Relaxed structures: Al0.0625Ga0.9375As0.9375Sb0.0625/In0.375Al0.625As on AlAs0.625Sb0.375(001)

Each layer is strained to the substrate's lattice, and an alloy is one quasirandom cell.

Bulk Al0.0625Ga0.9375As0.9375Sb0.0625, strained in its (001) plane (Al0.0625Ga0.9375As0.9375Sb0.0625), relaxed in r2SCAN+rVV10:
{"group": "Pm", "cell": {"a": 8.277, "b": 8.277, "c": 11.045, "beta": 90.0}, "sites": [["Al", "1b", 0.0002, 0.5, 0.0623], ["As", "1a", 0.25, 0, 0.9372], ["As", "1a", 0.2501, 0, 0.4379], ["As", "1a", 0.7499, 0, 0.4376], ["As", "1a", 0.7501, 0, 0.9376], ["As", "1b", 0.25, 0.5, 0.9377], ["As", "1b", 0.75, 0.5, 0.4371], ["As", "1b", 0.7501, 0.5, 0.9381], ["As", "2c", 0.5015, 0.2479, 0.1851], ["As", "2c", 0.5021, 0.2484, 0.6898], ["As", "2c", 0.9979, 0.2485, 0.6899], ["As", "2c", 0.9985, 0.2481, 0.1849], ["Ga", "1a", 0.5008, 0, 0.5628], ["Ga", "1a", 0.5017, 0, 0.0601], ["Ga", "1a", 0.9983, 0, 0.0605], ["Ga", "1a", 0.9992, 0, 0.5628], ["Ga", "1b", 0.4999, 0.5, 0.0622], ["Ga", "1b", 0.5109, 0.5, 0.5689], ["Ga", "1b", 0.9891, 0.5, 0.5689], ["Ga", "2c", 0.25, 0.2389, 0.3062], ["Ga", "2c", 0.2502, 0.2502, 0.8126], ["Ga", "2c", 0.7498, 0.2483, 0.8148], ["Ga", "2c", 0.75, 0.249, 0.3122], ["Sb", "1b", 0.25, 0.5, 0.4375]]}

Bulk In0.375Al0.625As, strained in its (001) plane (In0.375Al0.625As), relaxed in r2SCAN+rVV10:
{"group": "Pm", "cell": {"a": 8.277, "b": 8.277, "c": 11.563, "beta": 90.0}, "sites": [["Al", "1a", 0.5037, 0, 0.0576], ["Al", "1b", 0.5038, 0.5, 0.0581], ["Al", "1b", 0.5041, 0.5, 0.567], ["Al", "1b", 0.9964, 0.5, 0.0587], ["Al", "2c", 0.2541, 0.2537, 0.8173], ["Al", "2c", 0.7459, 0.2537, 0.3079], ["Al", "2c", 0.7466, 0.2538, 0.8166], ["As", "1a", 0.2495, 0, 0.4376], ["As", "1a", 0.2631, 0, 0.9323], ["As", "1a", 0.7367, 0, 0.9279], ["As", "1a", 0.7495, 0, 0.4221], ["As", "1b", 0.2502, 0.5, 0.9416], ["As", "1b", 0.2623, 0.5, 0.4475], ["As", "1b", 0.736, 0.5, 0.4319], ["As", "1b", 0.7501, 0.5, 0.9374], ["As", "2c", 0.5017, 0.2631, 0.6954], ["As", "2c", 0.5122, 0.2501, 0.1755], ["As", "2c", 0.9882, 0.2632, 0.1852], ["As", "2c", 0.9991, 0.25, 0.7051], ["In", "1a", 0.505, 0, 0.5671], ["In", "1a", 0.9942, 0, 0.567], ["In", "1a", 0.9965, 0, 0.0581], ["In", "1b", 0.9945, 0.5, 0.567], ["In", "2c", 0.2542, 0.2545, 0.3075]]}

A superlattice of the two layers (17 Al, 46 As, 22 Ga, 9 In and 2 Sb atoms), relaxed in r2SCAN:
96
Lattice="8.2774 0 0 0 8.2774 0 0 0 33.9161" pbc="T T T"
Ga 4.139 8.207 0.642
Ga 0 4.181 0.678
Ga 4.139 4.205 0.666
Al 0 8.236 0.665
As 2.085 4.181 2.038
As 6.193 4.181 2.038
As 2.085 8.231 2.021
As 6.192 8.231 2.021
Ga 2.162 2.064 3.335
Ga 6.115 2.064 3.335
Ga 2.075 6.21 3.461
Ga 6.203 6.21 3.461
Sb 0 2.066 4.793
As 4.139 2.068 4.8
As 0 6.209 4.834
As 4.139 6.207 4.833
Ga 4.139 4.138 6.197
Ga 4.139 8.275 6.198
Ga 0 4.218 6.266
Ga 0 8.196 6.267
As 2.082 4.15 7.602
As 6.195 4.15 7.602
As 2.08 8.263 7.6
As 6.198 8.263 7.6
Ga 2.066 2.067 8.957
Ga 6.211 2.067 8.957
Ga 2.08 6.207 8.98
Ga 6.197 6.207 8.98
As 0 2.066 10.34
As 4.139 2.062 10.321
As 4.139 6.212 10.334
As 0 6.208 10.354
Al 0 0.007 11.722
Ga 0 4.128 11.72
Ga 4.139 4.143 11.668
Ga 4.139 8.269 11.697
As 2.103 4.133 13.057
As 6.174 4.133 13.057
As 2.086 8.276 13.076
As 6.191 8.276 13.076
Ga 2.173 2.072 14.437
Ga 6.105 2.072 14.437
Ga 2.092 6.196 14.441
Ga 6.185 6.196 14.441
As 0 6.125 15.769
As 4.139 6.211 15.845
Sb 0 2.141 15.878
As 4.139 2.066 15.933
Al 4.139 4.186 17.261
Al 4.139 8.232 17.278
Al 0 4.285 17.36
In 0 8.144 17.41
As 2.098 4.274 18.67
As 6.18 4.274 18.67
As 2.216 8.161 18.8
As 6.061 8.161 18.8
In 2.11 2.114 20.174
In 6.167 2.114 20.174
Al 2.129 6.177 20.23
Al 6.148 6.177 20.23
As 0 6.204 21.513
As 0 2.068 21.677
As 4.139 6.091 21.68
As 4.139 2.178 21.804
In 0 4.177 23.189
Al 4.139 4.161 23.207
In 0 8.234 23.186
In 4.139 8.247 23.202
As 2.175 4.149 24.678
As 6.102 4.149 24.678
As 2.066 8.274 24.791
As 6.212 8.274 24.792
Al 2.101 2.105 26.087
Al 6.177 2.105 26.087
Al 2.102 6.178 26.075
Al 6.175 6.178 26.075
As 0 2.187 27.401
As 0 6.088 27.351
As 4.139 2.073 27.525
As 4.139 6.206 27.477
In 0 8.252 28.827
Al 0 4.166 28.859
Al 4.139 4.168 28.878
Al 4.139 8.249 28.877
As 2.063 4.233 30.23
As 6.214 4.233 30.23
As 2.155 8.187 30.311
As 6.122 8.187 30.311
Al 2.072 6.189 31.73
Al 6.206 6.189 31.73
In 2.081 2.093 31.753
In 6.196 2.093 31.753
As 0 6.208 33.124
As 4.139 6.188 33.102
As 0 2.071 33.318
As 4.139 2.081 33.338
